Relaxed surfaces of CrRe2P12B6MgLi2 (P31m)

Miller indices refer to the conventional cell with roughly a = 5.5 Å, c = 12.0 Å. A slab's termination, or an adsorbate's site, needn't be the most stable one. Unless it was free, the lattice is the bulk crystal's, which may come from another functional.

A (0001) slab (12 B, 2 Cr, 4 Li, 2 Mg, 24 P and 4 Re atoms), relaxed in r2SCAN with the first 24 atoms held:
48
Lattice="5.5522 0 0 0 9.6167 0 0 0 26.6605" pbc="T T F"
Cr 0 0 10.72
Re 2.776 1.603 10.681
Re 0 3.206 10.681
Cr 2.776 4.808 10.72
Re 0 6.411 10.681
Re 2.776 8.014 10.681
P 1.799 0 12.146
P 4.652 1.558 12.146
P 1.876 3.25 12.146
P 4.576 4.808 12.146
P 1.876 6.367 12.146
P 4.652 8.058 12.146
B 1.849 0 14.094
B 4.628 1.602 14.094
B 1.851 3.207 14.094
B 4.625 4.808 14.094
B 1.851 6.41 14.094
B 4.628 8.015 14.094
P 0 0 14.744
P 2.776 4.808 14.744
P 2.776 1.603 14.75
P 0 3.206 14.75
P 0 6.411 14.75
P 2.776 8.014 14.75
Mg 0.033 0 7.586
Li 0.021 3.235 7.768
Li 0.021 6.382 7.768
P 1.833 0 9.233
P 4.637 1.561 9.245
P 1.915 3.282 9.188
P 4.51 4.808 9.206
P 1.915 6.334 9.188
P 4.637 8.056 9.245
B 0.01 0 16.736
B 2.75 1.59 16.699
B 0.019 3.19 16.742
B 2.762 4.808 16.662
B 0.019 6.427 16.742
B 2.75 8.027 16.699
P 3.705 3.202 17.34
P 3.705 6.415 17.34
P 3.713 0 17.399
P 0.914 1.594 17.44
P 0.91 4.808 17.365
P 0.914 8.023 17.44
Li 2.761 1.573 18.983
Li 2.761 8.044 18.983
Mg 2.729 4.808 19.06

A (10-10) slab (18 B, 3 Cr, 6 Li, 3 Mg, 36 P and 6 Re atoms), relaxed in r2SCAN:
72
Lattice="5.5522 0 0 0 12.076 0 0 0 27.3423" pbc="T T F"
P 5.492 4.079 7.111
P 3.686 6.774 7.175
P 1.884 10.672 7.212
P 1.857 1.501 7.254
Li 5.518 8.664 7.343
Re 0.096 12.018 7.471
B 5.33 5.938 7.611
B 1.589 3.311 7.668
Cr 2.9 0.023 8.797
P 4.588 1.531 8.831
B 4.631 3.47 8.841
Mg 2.812 8.668 8.765
P 2.798 4.127 8.871
B 2.809 6.064 8.85
P 0.973 6.765 8.854
P 4.581 10.54 8.892
Re 5.528 0.01 10.444
P 1.904 1.439 10.362
P 1.899 10.639 10.373
B 1.863 3.424 10.467
P 0.014 4.094 10.457
B 0 6.084 10.479
P 3.706 6.756 10.475
Li 0.032 8.747 10.509
Li 2.78 8.765 12.046
Re 2.777 0.012 12.077
P 4.656 1.48 12.103
B 4.641 3.435 12.064
P 2.789 4.081 12.068
B 2.79 6.056 12.071
P 0.942 6.741 12.082
P 4.672 10.629 12.141
Cr 0.025 0.067 13.671
P 1.814 1.49 13.671
B 1.862 3.433 13.671
P 0.012 4.076 13.671
B 0.009 6.016 13.671
P 3.72 6.734 13.671
Mg 0.002 8.677 13.671
P 1.784 10.607 13.671
P 4.656 1.48 15.239
P 4.672 10.629 15.202
Re 2.777 0.012 15.265
B 4.641 3.435 15.278
P 2.789 4.081 15.274
B 2.79 6.056 15.271
P 0.942 6.741 15.26
Li 2.78 8.765 15.296
Li 0.032 8.747 16.834
Re 5.528 0.01 16.898
B 1.863 3.424 16.875
P 0.014 4.094 16.885
B 0 6.084 16.863
P 3.706 6.756 16.868
P 1.904 1.439 16.981
P 1.899 10.639 16.969
P 4.581 10.54 18.45
Cr 2.9 0.023 18.546
P 4.588 1.531 18.512
B 4.631 3.47 18.501
P 2.798 4.127 18.471
B 2.809 6.064 18.492
P 0.973 6.765 18.488
Mg 2.812 8.668 18.577
B 1.589 3.311 19.675
B 5.33 5.938 19.731
Re 0.096 12.018 19.871
Li 5.518 8.664 19.999
P 1.857 1.501 20.088
P 1.884 10.672 20.13
P 5.492 4.079 20.231
P 3.686 6.774 20.167

A (0001) slab (6 B, 1 Cr, 2 Li, 1 Mg, 12 P and 2 Re atoms), relaxed in r2SCAN with the first 6 atoms held:
24
Lattice="5.5522 0 0 -2.7761 4.8084 0 0 0 24.7187" pbc="T T F"
B 1.849 0 12.152
B -0.925 1.602 12.152
B 1.851 3.207 12.152
P 0 0 12.802
P 2.776 1.603 12.809
P 0 3.206 12.809
P 1.761 0 7.299
P -0.881 1.525 7.299
P 1.895 3.283 7.299
Re 2.776 1.603 8.73
Re 0 3.206 8.73
Cr 0 0 8.799
P 1.803 0 10.2
P -0.901 1.561 10.2
P 1.875 3.247 10.2
B 0 0 14.765
B 2.776 1.603 14.777
B 0 3.206 14.777
P 3.704 0 15.457
P 0.924 1.601 15.457
P -1.852 3.208 15.457
Li 2.776 1.603 17.249
Li 0 3.206 17.249
Mg 0 0 17.567

A (11-23) slab (30 B, 5 Cr, 10 Li, 5 Mg, 60 P and 10 Re atoms), relaxed in r2SCAN with the first 47 atoms held:
120
Lattice="9.6167 0 0 -4.8084 14.6694 0 0 0 25.5203" pbc="T T F"
Cr 0 0.043 10.669
Re 3.206 0.011 10.691
Re 6.411 0.011 10.691
P -1.603 4.937 10.666
P 1.603 4.937 10.666
P 4.808 4.932 10.67
P 0 12.898 10.713
P -3.265 12.957 10.798
P 3.265 12.957 10.798
P 0 2.239 11.341
P 3.25 2.282 11.404
P 6.367 2.282 11.404
B 3.206 8.139 11.831
B 6.411 8.139 11.831
B 0 8.106 11.853
P -1.598 9.22 12.206
P 1.598 9.22 12.206
P 4.808 9.224 12.213
B -1.602 5.448 12.563
B 1.602 5.448 12.563
B 4.808 5.447 12.561
Li -1.603 11.917 12.597
Li 1.603 11.917 12.597
Mg 4.808 11.864 12.634
Re 1.603 1.587 12.977
Cr 4.808 1.619 12.955
Re 8.014 1.587 12.977
P 0 6.508 12.955
P 3.206 6.513 12.952
P 6.411 6.513 12.952
P 4.808 14.474 12.998
P -1.543 14.533 13.083
P 1.543 14.533 13.083
P 4.808 3.815 13.626
P 1.558 3.858 13.69
P 8.058 3.858 13.69
B -1.603 9.715 14.116
B 1.603 9.715 14.116
B 4.808 9.682 14.139
P -3.21 10.796 14.491
P 0 10.801 14.498
P 3.21 10.796 14.491
B 0 7.023 14.847
B 3.207 7.024 14.848
B 6.41 7.024 14.848
Li -3.206 13.493 14.882
Li 3.206 13.493 14.882
P -1.6 6.141 7.556
P 1.6 6.141 7.556
P 4.808 6.129 7.585
B 0 5.108 7.654
B 3.194 5.107 7.661
B 6.423 5.107 7.661
Li -1.571 8.736 8.099
Li 1.571 8.736 8.099
Mg 4.808 8.766 8.138
P 4.808 11.363 8.081
P -1.561 11.403 8.163
P 1.561 11.403 8.163
B 1.6 2.331 8.279
B 4.808 2.325 8.283
B 8.017 2.331 8.279
P 0 3.326 8.298
P 3.206 3.323 8.326
P 6.41 3.323 8.326
Re -3.233 12.963 8.563
Cr 0 12.991 8.55
Re 3.233 12.963 8.563
P 1.562 0.636 9.022
P 4.808 0.599 8.954
P 8.054 0.636 9.022
B -1.603 6.581 9.57
B 1.603 6.581 9.57
B 4.808 6.553 9.603
P 0 7.672 9.929
P 3.209 7.664 9.922
P 6.407 7.664 9.922
Mg 0 10.388 10.221
B 0 3.888 10.288
B 3.206 3.89 10.297
B 6.41 3.89 10.297
Li -3.17 10.46 10.283
Li 3.17 10.46 10.283
Mg 0 13.443 15.052
Cr 0 3.201 15.222
P -1.611 8.079 15.192
P 1.611 8.079 15.192
P 4.808 1.408 15.31
Re 3.211 3.181 15.273
Re 6.405 3.181 15.273
P 4.808 8.083 15.255
P 1.546 1.473 15.39
P 8.07 1.473 15.39
P 0 5.382 15.793
P 3.23 5.457 15.945
P 6.387 5.457 15.945
B -3.193 11.477 16.47
B 3.193 11.477 16.47
P 4.808 12.557 16.725
P 0 9.988 16.809
B -1.573 8.792 17.028
B 1.573 8.792 17.028
P -1.689 12.738 16.966
P 1.689 12.738 16.966
B 0 11.887 17.085
Mg 0 0.375 17.151
Li 3.195 0.648 17.161
Li 6.421 0.648 17.161
B 4.808 8.668 17.152
Re -1.516 4.881 17.429
Re 1.516 4.881 17.429
Cr 4.808 4.935 17.429
P -3.184 9.757 17.481
P 3.184 9.757 17.481
P 0 3.037 17.643
P 3.214 3.192 17.761
P 6.403 3.192 17.761
P -1.074 7.133 18.093
P 1.074 7.133 18.093
P 4.808 6.922 18.17

A (10-12) slab (18 B, 3 Cr, 6 Li, 3 Mg, 36 P and 6 Re atoms), relaxed in r2SCAN with the first 24 atoms held:
72
Lattice="5.5522 0 0 0 15.4373 0 0 0 25.362" pbc="T T F"
B 1.851 14.125 11.021
P 4.652 11.574 11.097
B 2.776 1.712 11.382
Cr 0 9.487 11.428
P 0 14.637 11.431
P 4.661 7.338 11.69
P 0.931 2.273 11.829
Li 0 4.834 11.82
P 1.799 10.603 12.316
B 4.628 13.125 12.277
B 0 0.744 12.661
Re 2.776 8.459 12.658
P 2.776 13.639 12.685
Mg 2.776 3.785 13.034
P 1.885 6.266 13.036
P 3.699 1.277 13.079
P 4.652 9.632 13.536
B 1.849 12.127 13.53
Re 0 7.46 13.912
P 0 12.635 13.935
B 2.776 15.183 13.915
P 4.558 5.304 14.244
P 0.923 0.273 14.341
Li 0 2.837 14.328
P 2.728 2.172 7.539
P 1.555 14.278 7.571
B 4.562 2.349 7.761
P 1.86 10.477 7.797
B 5.022 4.002 7.91
P 3.63 5.289 7.915
Li 2.853 7.984 8.021
Cr 2.969 12.404 8.086
P 4.991 13.76 8.295
B 1.85 0.628 8.471
B 2.711 3.732 8.832
P 0.034 1.251 8.943
Re 5.443 11.491 8.975
P 0.875 4.297 9.236
P 4.701 9.253 9.159
Mg 5.377 6.682 9.302
B 4.669 15.147 9.721
P 1.804 12.573 9.901
P 2.797 0.169 10.129
B 5.525 2.796 10.213
Re 2.814 10.436 10.153
P 1.77 8.291 10.449
Li 2.726 5.809 10.498
P 3.642 3.291 10.585
B 4.631 11.139 14.764
P 1.925 8.49 14.904
P 2.778 11.626 15.148
B 5.532 14.16 15.147
Cr 2.772 6.38 15.236
P 1.783 4.229 15.289
Li 2.774 1.845 15.613
P 3.689 14.691 15.64
B 1.943 10.107 16.032
P 4.538 7.537 16.125
Re 0.014 5.367 16.359
P 0.112 10.576 16.424
B 2.742 13.113 16.415
Mg 0.04 0.867 16.749
P 0.88 13.699 16.874
P 4.687 3.323 17.026
B 4.421 9.253 16.97
B 5.315 12.208 17.312
Re 2.563 4.136 17.375
P 1.902 6.39 17.504
P 2.922 10.025 17.802
P 3.595 12.253 18.048
Li 2.544 15.115 18.098
P 1.472 2.428 18.296
